Relaxed structures: Fm-3m Rh(111) on I-42d CuBSe2(103)

8 cells of Rh(111) on 1 of CuBSe2(103), with [10-1] along [010]; the film is strained by −0.3% and −1.7% in the plane and +0.8% along its normal. The learned potential PET-MAD placed the film on the substrate, for up to three pairs of terminations. DFT then relaxed up to 6 Å on each side of the interface, with the rest of the substrate held and the rest of the film rigid, and the same atoms of each slab alone.

The interface (14 B, 14 Cu, 48 Rh and 28 Se atoms), relaxed in r2SCAN+rVV10:
104
Lattice="5.2733 0 0 -2.6367 9.2637 0 0 0 44.8" pbc="T T F"
Se 1.361 3.364 6.755
Se 1.065 0.191 7.608
B 0.46 2.104 7.822
Se -1.301 6.279 8.525
Cu 2.536 4.309 8.598
B 2.908 7.959 8.671
Se 4.23 2.551 9.109
Cu 2.598 0.84 9.388
Se 1.232 8.115 9.672
B 0 6.442 10.146
Se 1.117 4.752 10.467
B -0.018 3.026 10.835
Se 1.312 1.481 11.284
Cu 2.647 8.761 11.475
Se -1.074 6.999 11.854
Cu 2.628 5.269 12.202
Se 3.955 3.317 12.404
B 2.637 1.771 12.874
Se 3.712 0.018 13.217
B 0 7.529 13.56
Se 1.318 5.983 14.03
Cu 0 4.022 14.246
Se 1.562 2.269 14.589
Cu 0 0.516 14.932
Se -1.318 7.819 15.149
B 2.637 6.274 15.619
Se 3.712 4.521 15.962
B 2.637 2.768 16.305
Se 3.955 1.222 16.774
Cu 0 8.525 16.991
Se 1.562 6.772 17.334
Cu 0 5.019 17.677
Se 1.318 3.058 17.894
B 0 1.513 18.363
Se -1.562 9.024 18.706
B 2.637 7.27 19.049
Se -1.318 5.725 19.519
Cu 2.637 3.764 19.736
Se 4.198 2.011 20.079
Cu 2.702 0.212 20.346
Se 1.343 7.54 20.694
B -0.01 6.01 21.117
Se 1.073 4.248 21.459
B 0.016 2.478 21.774
Se 1.325 0.881 22.127
Cu 2.649 8.198 22.622
Se -1.035 6.464 22.901
Cu 2.638 4.734 23.162
Se 3.908 2.755 23.318
B 2.624 1.168 23.706
Se 1.097 8.786 24.371
B 0.032 7.013 24.752
Cu -1.903 7.903 25.041
Se 1.522 5.605 25.075
Cu -0.207 3.601 25.183
Se 1.325 1.544 25.253
Rh -0.35 6.881 26.834
Rh 1.062 9.167 27.096
Rh 2.418 2.254 27.222
Rh 1.028 4.535 27.203
Rh 3.673 4.535 27.212
Rh 2.348 6.824 27.155
Rh -1.564 9.195 27.19
Rh -0.29 2.23 27.301
Rh -1.604 7.644 29.305
Rh 1.026 7.637 29.315
Rh 2.372 0.686 29.366
Rh 4.997 0.676 29.377
Rh 1.043 3.031 29.396
Rh 3.68 3.03 29.39
Rh 2.346 5.341 29.39
Rh -0.294 5.363 29.361
Rh 3.683 1.474 31.547
Rh 1.034 6.115 31.546
Rh -0.276 8.42 31.54
Rh 2.357 8.419 31.548
Rh 1.043 1.46 31.558
Rh -0.263 3.797 31.583
Rh 2.366 3.788 31.555
Rh -1.599 6.114 31.557
Rh -0.276 2.255 33.758
Rh 2.361 2.255 33.758
Rh 1.042 4.571 33.758
Rh 3.679 4.571 33.758
Rh -0.276 6.887 33.758
Rh 2.361 6.887 33.758
Rh -1.594 9.203 33.758
Rh 1.042 9.203 33.758
Rh 2.359 0.723 35.935
Rh 4.996 0.723 35.935
Rh 1.041 3.038 35.935
Rh 3.677 3.038 35.935
Rh -0.278 5.354 35.935
Rh 2.359 5.354 35.935
Rh -1.596 7.67 35.935
Rh 1.041 7.67 35.935
Rh 1.042 1.501 38.091
Rh 3.679 1.501 38.091
Rh -0.276 3.817 38.091
Rh 2.361 3.817 38.091
Rh -1.594 6.133 38.091
Rh 1.042 6.133 38.091
Rh -0.276 8.449 38.091
Rh 2.361 8.449 38.091

The slab of I-42d CuBSe2(103) alone (14 B, 14 Cu and 28 Se atoms), relaxed in r2SCAN+rVV10:
56
Lattice="5.2733 0 0 -2.6367 9.2637 0 0 0 32" pbc="T T F"
Se 1.361 3.364 6.52
Se 1.065 0.191 7.372
B 0.46 2.104 7.587
Se -1.301 6.279 8.29
Cu 2.536 4.309 8.363
B 2.908 7.959 8.435
Se 4.23 2.551 8.874
Cu 2.598 0.84 9.153
Se 1.232 8.115 9.437
B 0 6.442 9.911
Se 1.117 4.752 10.232
B -0.018 3.026 10.6
Se 1.312 1.481 11.049
Cu 2.647 8.761 11.239
Se -1.074 6.999 11.619
Cu 2.628 5.269 11.967
Se 3.955 3.317 12.169
B 2.637 1.771 12.639
Se 3.712 0.018 12.982
B 0 7.529 13.325
Se 1.318 5.983 13.795
Cu 0 4.022 14.011
Se 1.562 2.269 14.354
Cu 0 0.516 14.697
Se -1.318 7.819 14.914
B 2.637 6.274 15.383
Se 3.712 4.521 15.727
B 2.637 2.768 16.07
Se 3.955 1.222 16.539
Cu 0 8.525 16.756
Se 1.562 6.772 17.099
Cu 0 5.019 17.442
Se 1.318 3.058 17.659
B 0 1.513 18.128
Se -1.562 9.024 18.471
B 2.637 7.27 18.814
Se -1.318 5.725 19.284
Cu 2.637 3.764 19.5
Se 4.198 2.011 19.844
Cu 2.648 0.251 20.174
Se 1.327 7.559 20.424
B -0.011 6.003 20.853
Se 1.093 4.274 21.226
B -0.006 2.531 21.564
Se 1.338 0.987 22.001
Cu 2.682 8.283 22.283
Se -1.067 6.474 22.6
Cu 2.467 4.739 23.14
Se 3.974 2.827 23.177
B 2.599 1.289 23.635
B 0.403 6.857 23.916
Se 1.064 8.735 23.98
Cu 0.525 3.437 24.604
Cu 0.163 0.348 25.117
Se 1.291 5.613 25.067
Se 1.897 1.731 25.485

The strained slab of Fm-3m Rh(111) alone (48 Rh atoms), relaxed in r2SCAN+rVV10:
48
Lattice="5.2733 0 0 -2.6367 9.2637 0 0 0 24" pbc="T T F"
Rh -0.267 2.221 6.555
Rh 2.37 2.221 6.555
Rh 1.051 4.537 6.555
Rh 3.688 4.537 6.555
Rh -0.267 6.853 6.555
Rh 2.37 6.853 6.555
Rh -1.585 9.169 6.555
Rh 1.051 9.169 6.555
Rh 2.361 0.687 8.714
Rh 4.998 0.687 8.714
Rh 1.043 3.003 8.714
Rh 3.679 3.003 8.714
Rh -0.275 5.319 8.714
Rh 2.361 5.319 8.714
Rh -1.594 7.635 8.714
Rh 1.043 7.635 8.714
Rh 1.045 1.466 10.9
Rh 3.681 1.466 10.899
Rh -0.274 3.782 10.899
Rh 2.363 3.782 10.899
Rh -1.592 6.098 10.9
Rh 1.045 6.098 10.9
Rh -0.274 8.413 10.899
Rh 2.363 8.413 10.9
Rh -0.272 2.241 13.106
Rh 2.365 2.241 13.106
Rh 1.047 4.557 13.106
Rh 3.683 4.557 13.106
Rh -0.272 6.873 13.106
Rh 2.365 6.873 13.106
Rh -1.59 9.189 13.106
Rh 1.047 9.189 13.106
Rh 2.363 0.709 15.283
Rh 5 0.709 15.283
Rh 1.045 3.025 15.283
Rh 3.682 3.025 15.283
Rh -0.273 5.34 15.283
Rh 2.363 5.34 15.283
Rh -1.592 7.656 15.283
Rh 1.045 7.656 15.283
Rh 1.047 1.487 17.439
Rh 3.683 1.487 17.439
Rh -0.272 3.803 17.439
Rh 2.365 3.803 17.439
Rh -1.59 6.119 17.439
Rh 1.047 6.119 17.439
Rh -0.272 8.435 17.439
Rh 2.365 8.435 17.439

The interface (14 B, 14 Cu, 48 Rh and 28 Se atoms), relaxed in r2SCAN+rVV10:
104
Lattice="5.2733 0 0 -2.6367 9.2637 0 0 0 44.8" pbc="T T F"
Se 4.513 2.544 6.956
Cu 2.8 3.948 7.293
Se 1.275 7.929 7.37
Cu 3.148 0.839 7.835
Se 1.081 4.805 8.488
B 0.388 6.676 8.508
B -0.033 2.973 8.799
Se 1.332 1.429 9.264
Cu 2.465 8.768 9.306
Se -1.068 7.053 9.848
Cu 2.695 5.251 10.19
Se 3.973 3.275 10.432
B 2.626 1.732 10.877
Se 3.733 -0.001 11.217
B -0.004 7.535 11.584
Se 1.325 5.976 12.024
Cu 0 4.022 12.249
Se 1.562 2.269 12.592
Cu 0 0.516 12.936
Se -1.318 7.819 13.152
B 2.637 6.274 13.622
Se 3.712 4.521 13.965
B 2.637 2.768 14.308
Se 3.955 1.222 14.778
Cu 0 8.525 14.994
Se 1.562 6.772 15.337
Cu 0 5.019 15.68
Se 1.318 3.058 15.897
B 0 1.513 16.366
Se -1.562 9.024 16.709
B 2.637 7.27 17.053
Se -1.318 5.725 17.522
Cu 2.637 3.764 17.739
Se 4.198 2.011 18.082
Cu 2.637 0.258 18.425
Se 1.318 7.561 18.641
B 0 6.016 19.111
Se 1.075 4.263 19.454
B 0 2.509 19.797
Se 1.32 0.971 20.259
Cu 2.697 8.25 20.444
Se -1.093 6.479 20.855
Cu 2.571 4.779 21.238
Se 3.928 2.812 21.339
B 2.673 1.24 21.83
Se 1.062 8.726 22.073
B -0.038 6.952 22.601
Cu 0.158 3.464 22.982
Se 1.293 5.498 23.106
Se 1.655 1.773 23.583
Cu -2.428 9.203 23.652
Se -1.401 7.181 24.234
Se 4.215 3.668 24.987
B 2.138 5.961 24.997
Se 1.142 8.798 25.231
B 2.408 2.569 25.43
Rh 2.52 4.6 26.499
Rh 1.287 6.882 26.643
Rh 3.886 2.235 26.91
Rh -1.337 6.924 26.855
Rh 1.21 2.252 26.984
Rh -0.055 4.613 26.963
Rh 2.611 9.248 27.018
Rh -0.123 9.243 27.109
Rh 1.301 5.412 28.998
Rh 2.575 3.104 29.148
Rh -1.369 5.399 29.09
Rh 2.583 7.703 29.13
Rh 1.253 0.793 29.22
Rh 3.899 0.785 29.188
Rh -0.066 3.114 29.186
Rh -0.055 7.702 29.157
Rh 1.259 3.878 31.33
Rh 3.882 3.882 31.342
Rh -0.051 6.172 31.298
Rh 2.583 6.178 31.302
Rh -1.384 8.49 31.346
Rh 1.26 8.476 31.341
Rh -0.073 1.561 31.358
Rh 2.582 1.553 31.357
Rh 2.575 0.009 33.537
Rh 5.211 0.009 33.537
Rh 1.256 2.324 33.537
Rh 3.893 2.324 33.537
Rh -0.062 4.64 33.537
Rh 2.575 4.64 33.537
Rh -1.381 6.956 33.537
Rh 1.256 6.956 33.537
Rh 1.255 0.792 35.714
Rh 3.891 0.792 35.714
Rh -0.064 3.108 35.714
Rh 2.573 3.108 35.714
Rh -1.382 5.424 35.714
Rh 1.254 5.424 35.714
Rh -0.064 7.74 35.714
Rh 2.573 7.74 35.714
Rh -0.062 1.571 37.87
Rh 2.574 1.571 37.87
Rh 1.256 3.887 37.87
Rh 3.893 3.887 37.87
Rh -0.062 6.203 37.87
Rh 2.574 6.203 37.87
Rh -1.381 8.518 37.87
Rh 1.256 8.518 37.87

The slab of I-42d CuBSe2(103) alone (14 B, 14 Cu and 28 Se atoms), relaxed in r2SCAN+rVV10:
56
Lattice="5.2733 0 0 -2.6367 9.2637 0 0 0 32" pbc="T T F"
Se 4.513 2.544 6.532
Cu 2.8 3.948 6.87
Se 1.275 7.929 6.946
Cu 3.148 0.839 7.411
Se 1.081 4.805 8.065
B 0.388 6.676 8.084
B -0.033 2.973 8.376
Se 1.332 1.429 8.84
Cu 2.465 8.768 8.882
Se -1.068 7.053 9.424
Cu 2.695 5.251 9.767
Se 3.973 3.275 10.009
B 2.626 1.732 10.453
Se 3.733 -0.001 10.793
B -0.004 7.535 11.16
Se 1.325 5.976 11.601
Cu 0 4.022 11.826
Se 1.562 2.269 12.169
Cu 0 0.516 12.512
Se -1.318 7.819 12.728
B 2.637 6.274 13.198
Se 3.712 4.521 13.541
B 2.637 2.768 13.884
Se 3.955 1.222 14.354
Cu 0 8.525 14.57
Se 1.562 6.772 14.913
Cu 0 5.019 15.257
Se 1.318 3.058 15.473
B 0 1.513 15.943
Se -1.562 9.024 16.286
B 2.637 7.27 16.629
Se -1.318 5.725 17.099
Cu 2.637 3.764 17.315
Se 4.198 2.011 17.658
Cu 2.637 0.258 18.001
Se 1.318 7.561 18.218
B 0 6.016 18.687
Se 1.075 4.263 19.03
B 0 2.509 19.373
Se 1.305 0.951 19.809
Cu 2.622 8.269 20.053
Se -1.085 6.527 20.394
Cu 2.623 4.769 20.803
Se 3.938 2.781 20.968
B 2.598 1.231 21.396
Se 1.096 8.775 21.777
B -0.018 7.088 22.092
Se 1.204 5.407 22.58
Cu -0.072 3.412 22.899
Se 1.592 1.706 23.129
B 2.898 5.55 23.543
Cu 2.542 9.194 23.648
Se -1.306 7.233 23.722
B 3.125 2.158 24.395
Se 3.676 4.086 24.658
Se 4.033 0.922 25.483
